Relaxed structures: I4/mmm TiAl3(001) on Fm-3m TaN(100)

9 cells of TiAl3(001) on 13 of TaN(100), with [010] along [015]; the film is strained by −2.3% and −2.3% in the plane and +0.9% along its normal. The learned potential PET-MAD placed the film on the substrate, for up to three pairs of terminations. DFT then relaxed up to 6 Å on each side of the interface, with the rest of the substrate held and the rest of the film rigid, and the same atoms of each slab alone.

The strained slab of I4/mmm TiAl3(001) alone (81 Al and 27 Ti atoms), relaxed in r2SCAN+rVV10:
108
Lattice="-9.3095 -6.2063 0 6.2063 -9.3095 0 0 0 24" pbc="T T F"
Al -2.828 -13.501 6.66
Al 0.275 -11.433 6.66
Al -2.311 -10.915 6.66
Al -4.897 -10.398 6.66
Al 3.378 -9.364 6.66
Al 0.792 -8.847 6.66
Al -1.794 -8.329 6.66
Al -4.38 -7.812 6.66
Al -6.966 -7.295 6.66
Al 3.895 -6.778 6.66
Al 1.309 -6.261 6.66
Al -1.277 -5.744 6.66
Al -3.862 -5.226 6.66
Al -6.449 -4.709 6.66
Al 1.827 -3.675 6.66
Al -0.759 -3.158 6.66
Al -3.345 -2.64 6.66
Al -0.242 -0.572 6.66
Ti -1.277 -12.467 8.682
Ti 1.827 -10.398 8.682
Ti -3.345 -9.364 8.682
Ti 4.93 -8.329 8.682
Ti -0.242 -7.295 8.682
Ti -5.414 -6.261 8.682
Ti 2.861 -5.226 8.682
Ti -2.311 -4.192 8.682
Ti 0.792 -2.123 8.682
Al -3.863 -11.95 8.779
Al -0.759 -9.881 8.779
Al -5.931 -8.847 8.779
Al 2.344 -7.812 8.779
Al -2.828 -6.778 8.779
Al -8 -5.744 8.779
Al 0.275 -4.709 8.779
Al -4.897 -3.675 8.779
Al -1.794 -1.606 8.779
Al -2.828 -13.502 10.854
Al 0.275 -11.433 10.854
Al -2.31 -10.915 10.854
Al -4.897 -10.399 10.854
Al 3.378 -9.364 10.854
Al 0.793 -8.846 10.854
Al -1.794 -8.33 10.854
Al -4.379 -7.812 10.854
Al -6.965 -7.295 10.854
Al 3.896 -6.778 10.854
Al 1.31 -6.261 10.854
Al -1.276 -5.743 10.854
Al -3.862 -5.227 10.854
Al -6.448 -4.709 10.854
Al 1.827 -3.675 10.854
Al -0.759 -3.158 10.854
Al -3.345 -2.64 10.854
Al -0.242 -0.571 10.854
Ti -3.861 -11.95 12.993
Ti -0.758 -9.881 12.993
Ti -5.93 -8.847 12.993
Ti 2.345 -7.812 12.993
Ti -2.827 -6.778 12.993
Ti -7.999 -5.744 12.993
Ti 0.276 -4.709 12.993
Ti -4.896 -3.675 12.993
Ti -1.793 -1.606 12.993
Al -1.277 -12.467 13.05
Al 1.826 -10.399 13.05
Al -3.346 -9.364 13.05
Al 4.929 -8.33 13.05
Al -0.243 -7.295 13.05
Al -5.415 -6.261 13.05
Al 2.86 -5.227 13.05
Al -2.312 -4.192 13.05
Al 0.792 -2.123 13.05
Al -2.828 -13.5 15.201
Al 0.276 -11.431 15.201
Al -2.311 -10.914 15.201
Al -4.896 -10.397 15.201
Al 3.379 -9.363 15.201
Al 0.792 -8.845 15.201
Al -1.793 -8.328 15.201
Al -4.38 -7.811 15.201
Al -6.965 -7.294 15.201
Al 3.895 -6.776 15.201
Al 1.31 -6.259 15.201
Al -1.277 -5.742 15.201
Al -3.862 -5.225 15.201
Al -6.449 -4.708 15.201
Al 1.826 -3.673 15.201
Al -0.759 -3.156 15.201
Al -3.346 -2.639 15.201
Al -0.243 -0.57 15.201
Ti -1.277 -12.467 17.283
Ti 1.826 -10.398 17.283
Ti -3.346 -9.364 17.283
Ti 4.929 -8.33 17.283
Ti -0.243 -7.295 17.283
Ti -5.415 -6.261 17.283
Ti 2.86 -5.226 17.283
Ti -2.312 -4.192 17.283
Ti 0.791 -2.123 17.283
Al -3.864 -11.949 17.366
Al -0.761 -9.881 17.366
Al -5.933 -8.846 17.366
Al 2.342 -7.812 17.366
Al -2.83 -6.777 17.366
Al -8.002 -5.743 17.366
Al 0.273 -4.709 17.366
Al -4.899 -3.674 17.366
Al -1.796 -1.606 17.366
